Relaxed structures from a DFT study of these cases:
- the reaction C4H4N* + H2O → pyrrole + OH* at a full inhibitor layer of pyrrole (bound by pyrrole → C4H4N* + ½ H2; 4.0 per nm²) on bare Cu(111)
- H2O adsorbed on a full inhibitor layer of pyrrole (bound by pyrrole → C4H4N* + ½ H2; 4.0 per nm²) on bare Cu(111)

They can include metastable forms and reference structures, such as a clean host or a free molecule. Learned potentials proposed many of the starting structures, and made any amorphous part.

A slab (C20Cu108H21N5O), relaxed in r2SCAN+rVV10 with the first 54 atoms held:
155
Lattice="13.0813 0 0 -6.5407 11.3288 0 0 0 27.5" pbc="T T F"
Cu 2.907 0 6
Cu 7.267 0 6
Cu 11.628 0 6
Cu 0.727 1.259 6
Cu 5.087 1.259 6
Cu 9.448 1.259 6
Cu -1.454 2.518 6
Cu 2.907 2.518 6
Cu 7.267 2.518 6
Cu 0.727 3.776 6
Cu 5.087 3.776 6
Cu 9.448 3.776 6
Cu -1.454 5.035 6
Cu 2.907 5.035 6
Cu 7.267 5.035 6
Cu -3.634 6.294 6
Cu 0.727 6.294 6
Cu 5.087 6.294 6
Cu -1.454 7.552 6
Cu 2.907 7.552 6
Cu 7.267 7.552 6
Cu -3.634 8.811 6
Cu 0.727 8.811 6
Cu 5.087 8.811 6
Cu -5.814 10.07 6
Cu -1.454 10.07 6
Cu 2.907 10.07 6
Cu 1.454 0 8.056
Cu 5.814 0 8.056
Cu 10.174 0 8.056
Cu -0.727 1.259 8.056
Cu 3.634 1.259 8.056
Cu 7.994 1.259 8.056
Cu 1.454 2.518 8.056
Cu 5.814 2.518 8.056
Cu 10.174 2.518 8.056
Cu -0.727 3.776 8.056
Cu 3.634 3.776 8.056
Cu 7.994 3.776 8.056
Cu -2.907 5.035 8.056
Cu 1.454 5.035 8.056
Cu 5.814 5.035 8.056
Cu -0.727 6.294 8.056
Cu 3.634 6.294 8.056
Cu 7.994 6.294 8.056
Cu -2.907 7.552 8.056
Cu 1.454 7.552 8.056
Cu 5.814 7.552 8.056
Cu -5.087 8.811 8.056
Cu -0.727 8.811 8.056
Cu 3.634 8.811 8.056
Cu -2.907 10.07 8.056
Cu 1.454 10.07 8.056
Cu 5.814 10.07 8.056
Cu 13.058 0.001 10.136
Cu 2.165 1.24 10.108
Cu 6.525 1.226 10.102
Cu 10.902 1.223 10.124
Cu -0.005 2.479 10.12
Cu 4.357 2.493 10.091
Cu 8.719 2.496 10.074
Cu 10.896 3.743 10.08
Cu 2.187 3.778 10.099
Cu 6.532 3.787 10.08
Cu -0.01 5.016 10.06
Cu 4.331 5.039 10.081
Cu 8.717 5.019 10.141
Cu -2.232 6.274 10.103
Cu 2.175 6.286 10.104
Cu 6.555 6.278 10.109
Cu -0.004 7.533 10.064
Cu 8.714 7.529 10.096
Cu 4.336 7.558 10.126
Cu -2.173 8.809 10.083
Cu 2.201 8.791 10.149
Cu 6.523 8.787 10.1
Cu -4.359 10.07 10.069
Cu -0.012 10.069 10.115
Cu 4.35 10.062 10.14
Cu -2.172 11.319 10.15
Cu 2.157 11.311 10.141
Cu 7.23 2.527 12.025
Cu 9.392 1.22 12.107
Cu -1.374 2.507 12.149
Cu 2.896 2.537 12.101
Cu 0.717 3.785 12.067
Cu 5.06 3.802 12.074
Cu 9.445 3.786 12.098
Cu -1.449 5.022 12.07
Cu 0.654 6.257 12.084
Cu 5.129 6.277 12.058
Cu -1.462 7.517 12.079
Cu -3.63 8.805 12.059
Cu 0.704 8.751 12.065
Cu -5.765 10.026 12.054
Cu -3.621 11.303 12.146
Cu 0.769 1.236 12.224
Cu 5.037 1.333 12.186
Cu 2.871 5.01 12.192
Cu 7.237 4.978 12.216
Cu 7.277 7.55 12.156
Cu 5.106 8.746 12.186
Cu -1.483 9.98 12.203
Cu 2.833 10.023 12.204
Cu 0.687 11.319 12.222
Cu 5.12 11.275 12.216
Cu -3.595 6.296 12.253
Cu 2.904 7.491 12.26
O 10.208 2.477 13.464
N 2.674 6.299 13.884
N 8.628 6.169 14.017
N 4.517 10.597 13.964
N 6.559 0.073 14.136
N 0.987 1.286 14.125
H 9.2 0.307 14.27
C 5.718 1.16 14.289
H 8.45 4.052 14.303
H 4.628 5.503 14.299
H 0.653 6.89 14.322
C -0.779 10.292 14.321
C 3.186 10.695 14.336
H 6.135 2.155 14.398
H 10.42 2.402 14.402
C 7.979 5.018 14.438
H 6 9.126 14.423
H -0.326 9.315 14.442
H 1.037 3.407 14.474
H -4.726 8.222 14.513
C 4.954 9.393 14.474
C 4.398 0.753 14.565
C 3.602 5.589 14.631
C 7.982 7.212 14.628
H -5.491 10.535 14.583
C -2.11 10.663 14.588
C 1.523 6.335 14.655
H 3.566 1.385 14.848
C 1.118 2.415 14.903
H -2.916 10.012 14.888
C 1.119 0.214 14.969
C 2.822 9.595 15.129
C 3.945 8.776 15.222
C 6.971 5.349 15.352
C 6.971 6.742 15.468
H 1.866 9.453 15.609
C 3.05 5.198 15.836
H 4.021 7.842 15.755
H 6.347 4.649 15.888
C 1.724 5.679 15.853
H 6.336 7.342 16.101
C 1.323 2.058 16.223
C 1.321 0.643 16.266
H 3.549 4.639 16.612
H 0.997 5.563 16.642
H 1.447 0.017 17.136
H 1.447 2.735 17.054
